Relaxed structures: Fe3Tc on amorphous ZrO2

The learned potential PET-MAD made the oxide and the electrode by melting and quenching. DFT then relaxed the atoms toward forces of 0.1 eV/Å.

A periodic stack of oxide and electrode (Fe74O84Tc24Zr42), relaxed in r2SCAN:
224
Lattice="10.5 0 0 0 10.5 0 0 0 24.8689" pbc="T T T"
Zr 3.422 2.626 0.017
O 3.235 7.575 0.222
Zr 1.061 6.272 0.279
Zr 9.354 9.573 0.644
Zr 10.048 2.631 0.811
O 7.962 7.907 0.833
Zr 6.81 1.374 0.926
O 0.242 0.591 1.143
O 3.511 0.727 1.078
O 5.24 2.965 1.132
O 0.453 4.524 1.107
O 0.248 8.007 1.081
O 8.024 3.09 1.441
O 5.198 8.84 1.522
O 4.947 5.92 1.738
O 7.744 10.199 1.734
Zr 6.785 4.769 1.773
O 2.647 2.926 1.953
O 2.107 6.268 2.133
O 2.494 9.126 2.074
Zr 1.89 0.507 2.371
Zr 3.821 7.539 2.53
Zr 6.991 8.365 2.548
O 0.125 2.674 2.834
O 7.602 6.271 2.799
O 5.946 1.175 2.895
Zr 4.42 2.666 3.104
Zr 1.434 4.367 3.05
Zr 0.829 7.906 3.068
O 9.172 8.236 3.323
O 5.987 4.012 3.494
O 0.169 5.914 3.607
O 0.635 9.93 3.658
O 5.397 7.705 3.794
O 8.641 0.927 3.907
O 3.07 1.157 3.927
O 3.3 4.292 3.98
O 2.555 7.755 4.197
O 8.595 4.368 4.476
Zr 8.955 6.403 4.486
O 7.303 9.281 4.541
Zr 9.644 2.637 4.639
Zr 6.681 0.816 4.745
Zr 9.443 9.78 4.821
O 0.987 3.526 5.105
O 5.091 2.263 5.192
Zr 6.636 4.114 5.429
O 0.03 7.872 5.388
O 7.073 6.245 5.456
O 7.696 2.362 5.693
Zr 3.574 0.757 5.843
Zr 5.947 7.99 5.765
O 5.226 10.081 5.781
O 10.346 1.037 5.886
Zr 3.033 4.215 5.981
O 1.887 5.795 6.231
Zr 2.045 7.818 6.164
O 4.933 4.88 6.278
O 4.069 7.576 6.282
O 2.107 9.923 6.36
O 2.719 2.341 6.73
Fe 8.669 1.213 7.034
Tc 0.669 2.721 7.229
Fe 9.817 7.914 7.257
Tc 7.907 6.379 7.374
Fe 0.237 10.353 7.462
Fe 7.984 9.424 7.708
Fe 9.59 4.515 7.783
Fe 5.339 9.917 7.809
Fe 4.021 6.919 8.049
Fe 1.51 5.353 8.054
Tc 5.706 5.178 8.188
Fe 7.508 3.591 8.41
Tc 2.723 9.88 8.39
Fe 6.888 1.033 8.508
Fe 2.928 2.086 8.667
Fe 5.229 2.73 8.704
Fe 6.368 7.783 8.678
Fe 9.353 2.249 8.963
Fe 10.121 6.437 9.191
Fe 2.072 7.384 9.306
Fe 0.978 0.813 9.463
Fe 0.314 8.957 9.452
Fe 8.989 0.06 9.682
Tc 0.954 3.513 9.65
Tc 3.448 4.631 9.659
Fe 8.576 8.095 9.75
Fe 4.336 8.49 9.703
Fe 7.663 5.874 9.838
Tc 4.444 0.458 9.979
Fe 9.108 4.143 10.45
Tc 6.673 9.816 10.357
Fe 7.31 2.068 10.544
Fe 6.227 4.109 10.508
Tc 5.186 6.352 10.467
Fe 1.07 5.578 10.784
Fe 2.478 9.364 10.862
Fe 4.424 2.62 11.007
Fe 2.161 1.915 11.123
Fe 10.118 1.803 11.3
Fe 6.947 7.634 11.49
Fe 0.726 7.816 11.539
Fe 3.038 6.922 11.625
Fe 9.282 6.252 11.785
Fe 4.734 8.971 12.015
Fe 8.205 0.654 12.101
Fe 2.407 4.184 12.142
Tc 9.048 8.956 12.089
Fe 4.57 4.862 12.189
Fe 5.628 0.724 12.34
Fe 0.851 10.205 12.303
Fe 3.3 0.347 12.481
Fe 0.112 3.936 12.521
Fe 8.446 3.107 12.612
Fe 7.01 5.305 12.558
Fe 6.16 2.926 12.698
Fe 1.332 1.992 13.347
Fe 3.71 2.554 13.279
Fe 1.03 6.017 13.26
Fe 6.813 9.491 13.398
Tc 5.327 7.105 13.456
Fe 7.901 7.36 13.723
Tc 2.573 8.541 13.677
Fe 9.908 0.734 13.815
Fe 3.24 6.037 13.892
Tc 10.38 7.88 14.034
Fe 8.985 5.304 14.103
Fe 7.703 1.211 14.335
Tc 4.87 4.266 14.468
Fe 1.955 4.165 14.671
Fe 4.767 9.52 14.675
Tc 2.924 0.636 14.844
Fe 7.253 3.546 14.775
Tc 5.412 1.61 14.876
Tc 9.568 3.008 14.982
Fe 8.72 9.327 15.027
Fe 0.896 9.857 15.167
Tc 6.578 5.808 15.349
Fe 6.567 8.16 15.642
Fe 1.056 2.126 15.673
Fe 1.932 6.866 15.671
Fe 0.045 5.46 15.831
Fe 4.302 7.429 15.836
Fe 3.382 2.796 16.11
Fe 8.709 7.048 16.063
Fe 6.827 10.364 16.197
Tc 9.64 0.57 16.416
Tc 3.833 5.28 16.473
Fe 5.786 3.424 16.581
Tc 2.869 9.3 16.61
Fe 8.387 4.62 16.706
Fe 0.166 8.131 16.768
Tc 7.819 1.921 17.002
Tc 4.608 0.66 17.056
Fe 1.675 4.335 17.119
Tc 1.825 1.017 17.479
Fe 10.075 3.05 17.463
Fe 5.155 8.805 17.588
Fe 8.277 8.958 17.566
O 6.246 3.903 18.294
O 4.209 5.363 18.505
O 8.173 5.49 18.516
Zr 6.176 6.283 18.549
O 0.824 7.583 18.63
O 6.777 8.376 18.724
O 2.834 2.342 18.766
Zr 10.203 5.85 18.835
O 1.602 5.001 18.926
O 5.004 1.288 18.982
O 7.679 1.732 19.016
Zr 2.88 6.932 19.02
Zr 0.27 9.528 19.17
Zr 4.59 3.366 19.332
O 9.969 3.584 19.336
Zr 6.64 0.001 19.39
O 0.997 0.888 19.415
Zr 7.843 3.656 19.6
O 8.746 9.778 19.6
Zr 3.26 0.263 19.746
O 4.767 7.439 19.792
Zr 1.375 3.02 20.046
O 2.381 8.988 20.147
O 6.321 5.119 20.377
O 3.218 3.924 20.67
O 9.931 6.077 20.751
O 5.063 10.156 20.939
O 5.787 2.737 20.978
O 2.593 6.537 21.004
O 0.066 8.815 21.164
O 2.501 1.418 21.284
O 8.372 3.578 21.565
O 7.368 0.616 21.722
Zr 5.201 7.984 21.7
Zr 8.764 9.584 21.692
O 7.214 8.27 21.81
O 0.969 3.875 21.897
Zr 1.751 8.146 22.067
O 10.059 0.826 22.171
Zr 6.241 4.392 22.34
Zr 2.753 4.901 22.33
Zr 5.327 1.314 22.503
Zr 9.758 5.11 22.512
O 7.766 5.747 22.5
O 4.722 5.875 22.477
O 3.65 8.726 22.688
Zr 8.553 2.018 22.855
Zr 1.48 0.919 22.962
O 4.322 3.287 23.086
O 1.311 6.361 23.078
O 3.563 0.855 23.527
O 6.691 2.572 23.515
O 8.988 8.977 23.629
O 1.429 9.561 23.562
O 9.576 3.458 23.846
Zr 7.726 7.271 23.832
O 5.687 7.828 23.882
O 9.607 6.254 24.182
O 5.822 0.257 24.334
O 1.439 2.298 24.403
O 2.93 4.883 24.491
O 6.536 5.33 24.634
Zr 4.612 6.175 24.638
O 8.67 1.094 24.717
Zr 4.054 9.538 24.789

A periodic stack of oxide and electrode (Fe74O84Tc24Zr42), relaxed in r2SCAN:
224
Lattice="10.5 0 0 0 10.5 0 0 0 24.9183" pbc="T T T"
O 4.955 6.943 0.094
Zr 6.554 5.845 0.294
O 5.851 9.806 0.305
Zr 7.004 1.123 0.438
O 2.987 1.568 0.449
Zr 1.911 3.306 0.406
Zr 9.237 3.486 0.692
O 0.462 4.793 0.898
Zr 9.001 9.082 1.037
O 2.514 6.645 1.22
O 8.484 5.379 1.275
O 10.427 7.439 1.294
Zr 1.779 8.663 1.427
O 0.186 2.359 1.571
O 7.656 2.954 1.806
O 0.235 9.935 1.772
O 3.547 9.998 1.871
O 8.326 0.405 1.998
O 5.665 1.5 2.002
O 3.188 3.658 2.065
O 5.805 5.136 2.063
O 7.941 8.006 2.306
Zr 3.717 1.661 2.39
Zr 3.801 5.651 2.538
Zr 0.055 5.903 2.635
Zr 10.321 0.997 3.029
O 1.875 1.125 3.242
Zr 7.336 4.386 3.244
O 2.209 8.289 3.302
O 6.101 9.771 3.316
O 4.697 7.249 3.458
O 1.825 5.679 3.661
Zr 4.162 9.24 3.733
Zr 7.003 1.084 3.76
O 9.307 4.842 3.765
O 8.898 2.11 4.064
Zr 7.299 8.341 4.09
O 4.185 0.837 4.23
O 10.105 7.307 4.171
O 6.357 3.036 4.331
O 4.175 4.909 4.431
O 8.445 9.998 4.44
O 7.125 6.194 4.512
O 1.215 2.998 4.893
Zr 1.506 7.567 5.037
O 0.303 0.56 5.165
Zr 2.377 1.071 5.261
O 2.784 9.431 5.347
Zr 2.41 4.518 5.449
O 5.534 8.501 5.43
Zr 5.15 6.433 5.526
Zr 9.07 6.083 5.649
O 6.408 0.899 5.833
Zr 9.935 2.629 5.817
O 0.616 5.676 5.941
O 3.61 2.76 5.952
O 3.082 6.63 6.025
O 8.566 4.129 6.12
O 8.246 7.954 6.115
Zr 9.376 9.773 6.241
Zr 5.677 2.785 6.389
O 5.872 4.82 6.498
O 0.485 8.558 6.453
O 8.841 1.198 6.742
Fe 5.504 9.699 6.976
Fe 3.056 8.934 7.199
Fe 7.24 0.573 7.791
Fe 3.122 2.508 7.8
Fe 8.976 4.249 7.95
Tc 0.824 5.154 7.925
Fe 1.829 0.465 8
Tc 3.145 5.966 8.175
Tc 7.59 7.833 8.18
Fe 5.946 5.495 8.272
Fe 0.668 8.777 8.321
Fe 9.231 1.734 8.539
Fe 4.897 7.766 8.568
Fe 0.834 2.747 8.673
Fe 5.356 1.456 8.898
Fe 9.737 6.986 8.994
Fe 3.967 10.073 8.995
Fe 4.497 3.841 9.25
Tc 7.129 3.213 9.263
Fe 8.984 9.802 9.265
Fe 2.632 8.19 9.503
Fe 6.333 9.489 9.568
Fe 2.267 4.236 9.846
Tc 7.941 5.587 9.811
Fe 0.613 0.531 9.904
Fe 1.289 6.406 10.02
Tc 3.04 1.745 10.076
Tc 10.098 4.438 10.21
Fe 6.227 7.237 10.438
Fe 7.385 0.907 10.458
Fe 3.721 6.092 10.619
Tc 0.333 8.7 10.764
Fe 9.467 1.976 10.875
Fe 8.374 8.019 10.887
Tc 5.809 4.954 10.992
Fe 2.592 9.898 11.147
Fe 4.953 0.308 11.174
Fe 5.582 2.526 11.157
Fe 4.437 8.449 11.15
Fe 1.151 2.688 11.389
Fe 7.822 3.416 11.757
Fe 3.563 3.627 11.849
Fe 10.19 6.507 11.829
Fe 8.977 10.223 11.969
Fe 2.247 7.628 12.135
Fe 0.712 0.399 12.304
Fe 1.652 5.069 12.304
Fe 7.947 5.69 12.386
Tc 6.605 9.43 12.458
Fe 2.957 1.201 12.593
Fe 9.999 4.162 12.703
Tc 5.828 6.975 12.937
Fe 7.248 1.472 13.043
Fe 3.731 5.818 13.12
Fe 5.003 1.771 13.246
Fe 10.48 8.636 13.208
Fe 9.521 1.969 13.289
Fe 5.907 4.204 13.282
Fe 8.231 7.811 13.341
Fe 4.375 9.734 13.422
Tc 1.421 2.498 13.802
Fe 9.714 6.258 14.25
Fe 2.118 9.61 14.166
Fe 3.604 3.661 14.292
Fe 1.487 7.037 14.336
Tc 8.221 3.782 14.404
Tc 8.284 9.944 14.463
Fe 0.009 0.335 14.561
Fe 3.779 7.708 14.552
Fe 0.903 4.7 14.77
Fe 7.313 6.047 14.842
Fe 5.989 0.243 15.113
Fe 3.611 1.243 15.052
Fe 5.92 2.787 15.136
Fe 6.13 8.28 15.091
Fe 5.182 5.45 15.305
Fe 0.059 8.747 15.628
Fe 10.345 2.607 15.745
Tc 8.058 1.503 15.754
Fe 8.43 7.909 16.048
Tc 2.826 5.643 16.071
Fe 4.136 9.69 16.081
Fe 2.227 2.912 16.155
Fe 1.692 0.366 16.29
Tc 9.121 5.003 16.399
Fe 0.382 6.59 16.552
Fe 4.349 3.467 16.744
Tc 2.092 8.346 16.798
Tc 4.423 7.28 16.875
Tc 9.896 0.361 17.039
Tc 6.953 4.139 16.974
Fe 0.789 4.395 17.31
Tc 6.094 1.561 17.432
Fe 6.894 6.595 17.373
Fe 3.594 1.223 17.519
Tc 8.873 2.781 17.752
O 4.125 9.032 17.947
Tc 1.105 2.029 18.021
O 7.647 8.329 17.955
Fe 4.995 5.299 18.177
O 5.322 3.26 18.61
Zr 9.596 8.165 18.767
O 1.203 8.301 18.764
Zr 5.977 9.316 18.778
O 9.327 10.223 18.796
Zr 2.216 6.262 19.013
O 1.467 4.035 19.122
O 6.71 0.653 19.497
Zr 2.591 9.768 19.501
Zr 3.442 3.098 19.584
O 8.912 6.392 19.584
O 8.939 2.35 19.718
Zr 9.966 4.557 19.731
O 3.768 5.12 19.667
O 2.06 1.43 19.91
O 3.256 7.738 19.926
Zr 6.919 3.053 20.033
O 6.187 7.698 20.101
O 4.507 9.866 20.427
Zr 8.667 0.235 20.663
O 0.961 6.031 20.787
O 9.531 8.798 20.783
O 5.024 2.448 20.978
O 8.392 4.352 21.108
O 6.074 4.766 21.098
Zr 7.574 6.324 21.191
O 1.432 9.849 21.214
O 0.27 3.462 21.34
Zr 4.527 7.784 21.459
O 7.418 1.899 21.728
O 2.896 3.301 21.683
Zr 5.506 0.634 21.81
Zr 1.572 1.368 21.919
O 7.168 9.849 21.855
O 9.981 1.024 21.998
Zr 0.557 8.074 22.113
Zr 1.568 4.657 22.305
O 3.907 5.867 22.314
O 9.162 6.761 22.403
O 2.629 7.91 22.432
Zr 9.095 2.858 22.489
Zr 4.828 4.065 22.522
O 6.321 7.085 22.603
O 3.26 0.774 22.752
O 4.899 9.284 22.91
O 1.112 6.23 23.533
O 0.936 2.801 23.587
Zr 6.799 8.831 23.639
O 5.595 1.366 23.752
O 9.269 4.512 23.759
O 10.407 8.507 23.928
O 6.125 4.357 24.01
O 3.02 4.498 24.116
Zr 3.132 6.785 24.11
O 8.458 2.162 24.314
Zr 9.745 6.417 24.381
O 8.189 10.105 24.43
Zr 4.01 10.429 24.546
O 7.911 7.44 24.728
O 2.763 8.835 24.652

A periodic stack of oxide and electrode (Fe74O84Tc24Zr42), relaxed in r2SCAN:
224
Lattice="10.5 0 0 0 10.5 0 0 0 24.9308" pbc="T T T"
Zr 7.768 2.235 0.146
O 9.469 3.476 0.138
Zr 3.924 4.33 0.126
O 1.644 8.462 0.138
O 5.639 5.462 0.245
O 9.529 8.568 0.375
O 5.529 2.701 0.462
O 0.889 0.872 0.643
O 2.823 5.881 0.773
O 8.809 0.536 0.871
O 3.469 0.053 1.145
O 6.288 0.448 1.122
O 7.966 6.133 1.098
O 1.214 3.478 1.544
O 0.216 6.014 1.494
Zr 6.001 6.95 1.617
O 4.597 8.366 1.677
O 7.302 8.607 1.858
Zr 2.403 8.944 1.936
Zr 2.523 1.885 1.981
O 7.681 3.213 1.974
O 3.799 3.806 2.236
Zr 9.676 4.032 2.162
Zr 9.206 7.398 2.162
Zr 10.059 0.35 2.465
Zr 2.143 5.222 2.593
Zr 5.842 2.781 2.759
O 0.168 8.876 2.796
Zr 5.44 9.997 2.778
O 1.69 0.26 2.942
O 2.332 7.232 2.982
O 4.3 1.331 3.074
O 10.02 2.242 3.243
O 8.804 5.45 3.253
O 6.229 6.602 3.47
O 6.696 1.201 3.613
O 3.726 9.314 3.829
O 0.563 4.543 3.868
O 2.301 2.468 4.127
O 9.022 10.412 4.198
O 8.916 7.669 4.287
O 3.114 5.349 4.443
O 5.674 3.781 4.483
O 6.25 9.399 4.518
Zr 2.829 0.414 4.803
Zr 3.023 7.409 4.911
Zr 9.747 5.736 4.99
Zr 0.48 2.736 5.143
Zr 3.738 3.573 5.245
Zr 6.856 7.565 5.176
Zr 7.422 0.4 5.335
O 0.663 0.681 5.333
O 0.79 7.047 5.256
Zr 10.247 9.043 5.267
O 1.93 9.126 5.425
O 4.902 7.131 5.62
O 4.137 1.561 5.885
O 7.805 5.846 5.927
O 9.565 3.915 5.979
O 7.394 2.277 6.106
O 8.134 9.121 6.297
O 1.949 3.725 6.39
Zr 6.759 4.14 6.403
O 4.755 4.125 6.946
Fe 1.021 0.521 7.178
Fe 0.72 7.009 7.166
Fe 2.658 9.187 7.239
Fe 4.732 7.773 7.351
Fe 3.668 0.987 7.674
Fe 8.901 5.902 7.674
Fe 1.991 5.124 7.757
Fe 6.719 8.911 7.869
Fe 7.843 2.055 7.969
Fe 1.74 2.576 7.998
Fe 9.685 3.708 7.952
Fe 8.758 10.104 7.978
Tc 4.512 5.557 8.416
Fe 0.551 9.005 8.38
Fe 6.032 0.677 8.592
Fe 6.869 6.655 8.622
Fe 4.89 3.014 8.721
Fe 10.142 1.407 8.774
Tc 2.846 7.434 9.039
Fe 9.2 7.727 8.998
Fe 4.429 9.569 9.016
Fe 7.225 4.359 9.151
Fe 0.696 6.287 9.417
Tc 2.072 0.041 9.632
Fe 0.748 3.915 9.877
Fe 2.925 2.441 10.048
Fe 5.114 7.601 9.979
Fe 7.848 0.641 10.121
Fe 8.947 2.866 10.145
Fe 7.482 8.723 10.144
Fe 2.945 4.789 10.152
Fe 9.197 5.325 10.202
Fe 9.869 9.951 10.253
Fe 6.506 2.479 10.369
Fe 4.57 0.893 10.588
Fe 1.143 8.276 10.65
Tc 5.316 5.202 10.839
Tc 0.724 1.763 10.986
Fe 7.359 6.464 11.022
Fe 9.53 7.786 11.442
Fe 5.96 9.741 11.418
Fe 3.193 9.177 11.504
Fe 0.837 5.716 11.696
Fe 3.025 6.603 11.662
Tc 4.68 3.093 11.924
Tc 7.566 3.945 12.042
Fe 2.738 1.032 12.161
Fe 9.047 1.608 12.195
Fe 10.067 3.753 12.175
Fe 8.375 9.884 12.205
Fe 0.454 10.171 12.334
Tc 2.183 3.651 12.426
Tc 5.25 7.559 12.356
Tc 6.584 1.392 12.736
Tc 9.174 5.995 12.996
Fe 7.563 7.846 12.966
Tc 0.973 7.856 13.087
Fe 4.62 10.268 13.233
Fe 6.628 5.741 13.363
Tc 4.219 5.15 13.532
Tc 0.783 1.912 13.731
Fe 1.856 5.863 14.022
Tc 3.422 7.897 13.967
Fe 3.987 1.96 14.098
Fe 6.161 3.453 14.14
Tc 2.088 10.119 14.204
Fe 8.897 0.582 14.313
Tc 9.538 8.775 14.297
Tc 6.766 9.602 14.327
Tc 8.689 2.884 14.438
Fe 0.12 4.337 14.411
Fe 5.553 7.534 14.912
Fe 2.436 3.74 14.98
Fe 8.169 5.093 15.094
Fe 10.077 6.527 15.257
Fe 6.435 1.277 15.397
Fe 4.214 9.984 15.598
Fe 6.022 5.354 15.701
Tc 1.598 8.008 15.679
Fe 3.63 5.898 15.841
Fe 7.817 7.415 15.804
Fe 0.25 0.123 15.887
Fe 2.506 1.536 15.967
Fe 4.596 3.399 16.02
Fe 0.469 2.846 16.239
Fe 8.352 9.933 16.38
Fe 1.215 5.442 16.496
Tc 7.068 3.298 16.748
Tc 8.759 1.721 16.807
Fe 3.848 7.994 16.795
Fe 10.011 8.323 16.904
Tc 6.211 9.12 16.934
Fe 4.639 1.303 17.016
Fe 9.427 4.572 16.981
Fe 2.098 9.847 17.143
Fe 2.542 3.738 17.519
Tc 5.851 6.749 17.515
Fe 1.572 1.652 18.085
O 4.12 4.657 18.36
O 1.567 5.426 18.399
O 9.737 1.778 18.56
O 6.936 3.74 18.706
O 9.811 8.264 18.799
O 4.508 1.218 18.91
Zr 3.286 6.482 18.887
Zr 4.153 9.696 18.938
O 9.466 4.695 18.977
O 6.201 9.624 18.97
Zr 10.327 10.352 19.047
Zr 5.027 3.128 19.241
O 1.946 10.499 19.198
Zr 0.163 6.449 19.449
Zr 7.714 8.396 19.396
O 6.633 6.481 19.465
O 4.404 7.88 19.926
Zr 0.044 3.121 20
O 1.717 7.583 20.159
Zr 7.794 4.818 20.27
O 8.732 10.015 20.344
O 8.984 6.744 20.645
O 0.17 1.118 20.815
O 0.847 4.837 20.827
O 3.764 5.63 20.792
O 3.707 2.821 20.899
O 5.998 4.057 20.924
O 3.728 10.025 21.028
O 8.77 3.062 21.096
Zr 2.4 1.166 21.171
O 6.559 1.178 21.2
Zr 5.39 6.714 21.352
O 6.85 8.456 21.375
Zr 8.649 1.024 21.779
Zr 2.417 8.307 21.936
Zr 2.514 4.51 22.02
Zr 5.509 9.937 22.064
O 7.189 5.915 22.162
O 1.584 2.627 22.358
Zr 5.713 2.741 22.386
Zr 8.736 7.642 22.51
O 4.406 8.019 22.485
O 1.764 10.188 22.672
O 4.386 1.185 22.805
O 2.312 6.505 22.843
O 0.326 8.083 22.823
O 4.322 4.175 23.099
O 8.78 9.676 23.065
O 9.927 1.374 23.427
O 7.097 1.022 23.582
O 7.21 3.575 23.551
O 9.509 6.043 23.638
O 1.558 4.526 23.962
O 7.3 7.629 24.027
O 5.546 9.623 24.029
Zr 0.195 9.882 24.068
Zr 7.589 5.472 24.19
Zr 0.804 2.651 24.331
Zr 0.943 6.533 24.393
Zr 4.686 0.874 24.785
O 3 2.367 24.915
Zr 7.515 9.539 24.897

A periodic stack of oxide and electrode (Fe74O84Tc24Zr42), relaxed in r2SCAN:
224
Lattice="10.5 0 0 0 10.5 0 0 0 25.1108" pbc="T T T"
Zr 0.091 7.174 0.013
Zr 3.394 9.34 0.128
O 7.844 0.093 0.198
O 5.715 3.914 0.165
Zr 6.624 1.958 0.395
O 8.284 3.242 0.442
Zr 7.396 5.32 0.395
Zr 4.035 5.699 0.535
O 1.997 6.004 0.592
O 10.106 1.376 1.131
O 8.173 7.266 1.051
O 0.216 3.867 1.395
O 3.827 7.683 1.352
O 10.101 9.161 1.353
O 2.389 10.202 1.57
O 5.091 1.431 1.684
O 6.089 9.113 1.839
O 3.298 4.204 1.909
O 5.648 5.803 2.029
O 0.132 6.709 2.046
Zr 1.446 5.161 2.337
O 7.489 1.783 2.363
O 8.1 4.845 2.355
Zr 0.707 0.199 2.46
Zr 9.101 3.023 2.511
Zr 9.112 7.934 2.839
Zr 5.141 7.611 2.857
Zr 3.89 2.5 2.986
Zr 6.382 0.249 3.097
O 1.994 1.676 3.22
O 8.229 9.744 3.432
O 7.275 7.208 3.543
O 2.587 6.446 3.696
O 9.942 1.543 3.76
Zr 6.735 5.091 3.818
O 5.46 3.517 3.929
O 0.138 4.124 3.861
O 0.225 9.279 3.918
O 4.637 0.919 4.128
O 5.597 9.031 4.332
O 9.907 6.878 4.518
O 5.157 6.401 4.633
O 8.063 3.633 4.673
O 2.829 3.481 4.754
Zr 1.328 7.696 4.787
Zr 1.006 2.495 4.922
Zr 9.105 0.1 5.108
O 7.177 0.93 5.062
O 2.899 8.995 5.122
Zr 3.513 5.289 5.33
Zr 9.639 5.075 5.478
Zr 6.886 7.817 5.534
O 7.653 5.871 5.686
Zr 4.495 10.165 5.699
O 1.461 5.763 5.829
O 0.431 0.756 5.866
Zr 6.495 2.677 5.881
O 8.625 8.808 6.018
O 5.02 4.229 6.31
O 0.029 3.467 6.403
O 4.703 1.437 6.785
O 6.063 9.359 6.764
Tc 2.434 8.922 7.156
Fe 9.927 8.167 7.475
Fe 0.512 10.396 7.52
Fe 7.555 5.686 7.629
Tc 1.688 6.432 7.701
Tc 2.878 0.885 7.841
Tc 4.931 5.608 7.841
Fe 7.713 9.842 7.779
Fe 4.255 3.126 7.861
Fe 9.455 3.86 7.92
Tc 5.866 7.862 8.11
Fe 7.067 3.443 8.388
Tc 8.561 1.578 8.555
Fe 5.706 1.275 8.672
Fe 3.574 7.569 8.78
Fe 0.524 1.833 8.867
Tc 9.925 6.046 8.962
Fe 1.344 4.12 9.058
Fe 1.221 8.526 9.178
Tc 7.898 7.54 9.39
Fe 9.448 9.713 9.482
Tc 3.459 5.182 9.748
Tc 3.368 10.1 9.687
Fe 3.033 2.39 9.77
Fe 7.32 0.02 10.14
Tc 5.341 3.652 10.103
Fe 7.697 4.941 10.076
Fe 9.664 3.544 10.233
Fe 5.703 6.398 10.263
Fe 1.473 6.464 10.27
Fe 5.514 9.012 10.303
Fe 0.972 0.099 10.359
Fe 7.354 2.435 10.792
Fe 10.037 7.889 10.8
Fe 9.389 1.321 11.018
Tc 5.1 1.252 11.094
Tc 3.454 7.618 11.104
Fe 1.152 2.308 11.156
Fe 1.698 4.451 11.499
Fe 10.059 5.505 11.595
Fe 7.587 8.572 11.611
Fe 2.741 0.795 11.89
Fe 1.563 8.963 11.95
Fe 7.875 6.364 11.97
Fe 9.487 9.774 12.084
Tc 3.703 3.176 12.151
Tc 5.842 4.87 12.268
Fe 4.303 9.578 12.307
Fe 8.196 3.997 12.45
Fe 5.559 7.53 12.512
Fe 6.811 0.1 12.574
Fe 10.347 3.282 12.748
Fe 3.602 5.762 12.658
Fe 1.349 6.695 12.809
Tc 0.502 0.8 13.17
Fe 9.554 7.509 13.208
Tc 6.267 2.673 13.296
Fe 8.644 1.64 13.355
Fe 4.566 1.052 13.649
Fe 1.661 4.46 13.882
Fe 3.213 7.959 13.859
Fe 2.635 10.18 13.988
Fe 9.752 5.202 14.147
Fe 7.336 7.952 14.075
Fe 0.607 8.999 14.206
Fe 2.494 2.088 14.324
Fe 7.403 5.541 14.306
Fe 4.291 4.07 14.433
Tc 8.815 9.85 14.469
Fe 5.21 6.415 14.606
Tc 5.468 9.325 14.682
Fe 0.238 2.655 14.977
Tc 6.856 0.959 15.089
Fe 8.484 3.235 15.116
Fe 2.872 6.039 15.15
Fe 0.69 6.948 15.186
Fe 8.89 7.128 15.736
Fe 1.003 0.46 15.802
Fe 4.714 2.079 15.755
Fe 6.342 4.121 15.873
Fe 3.65 10.472 15.958
Fe 2.099 8.67 16.135
Fe 2.689 3.811 16.33
Tc 0.523 4.801 16.335
Fe 9.156 1.114 16.369
Fe 6.633 6.794 16.515
Fe 4.436 8.015 16.49
Tc 7.61 9.15 16.532
Fe 8.458 4.934 16.787
Fe 4.58 5.434 16.788
Tc 10.095 9.159 16.913
Fe 2.666 1.599 17.245
Fe 6.961 2.127 17.217
Fe 5.632 10.466 17.191
Fe 0.33 2.608 17.317
Tc 2.354 6.589 17.42
Fe 10.472 6.716 17.549
Fe 4.632 3.286 17.691
O 8.382 4.959 18.715
O 0.218 9.446 18.842
O 2.639 0.895 19.015
O 6.051 6.209 19.02
O 3.243 7.936 19.016
O 5.59 10.206 19.031
O 7.168 2.21 19.102
Zr 7.918 7.046 19.111
Zr 7.577 0.154 19.204
O 0.612 2.698 19.178
O 10.076 6.643 19.4
O 4.634 3.897 19.479
Zr 10.28 4.504 19.647
Zr 6.725 4.081 19.681
Zr 3.933 6.001 19.742
Zr 0.625 0.686 19.82
Zr 1.146 7.928 19.784
Zr 3.86 9.847 19.936
O 8.089 8.835 19.996
Zr 2.987 2.731 20.082
O 2.217 4.694 20.113
O 9.215 0.934 20.309
O 8.617 3.811 20.791
O 1.936 9.646 20.802
O 4.111 1.059 21.177
O 6.923 0.241 21.345
O 1.491 1.813 21.335
O 8.095 6.654 21.32
O 2.542 6.942 21.261
O 6.33 3.131 21.449
O 5.094 5.772 21.403
O 0.19 4.99 21.582
O 0.006 8.367 21.601
O 4.592 8.895 21.586
Zr 8.12 1.935 21.853
O 3.433 3.481 22.001
Zr 8.56 8.937 21.987
Zr 2.058 5.139 22.376
Zr 8.819 5.195 22.497
Zr 1.932 8.504 22.637
Zr 5.303 0.226 22.698
O 9.126 0.222 22.826
Zr 5.201 7.177 22.83
O 6.733 8.624 22.997
Zr 2.464 1.815 23.087
O 9.214 3.121 23.096
Zr 5.296 3.706 23.085
O 6.993 5.003 23.375
O 1.097 6.657 23.396
O 3.001 10.298 23.354
O 6.76 1.754 23.475
O 4 5.297 23.663
O 4.386 1.965 23.837
O 1.569 3.675 23.803
O 3.534 7.783 23.81
O 0.774 1.249 24.089
O 9.073 8.414 24.061
O 9.354 5.533 24.497
O 1.153 8.956 24.499
O 5.257 9.913 24.629
Zr 10.374 3.007 24.714
Zr 9.87 10.327 24.702
O 5.91 6.866 24.806
Zr 7.079 8.722 25.087
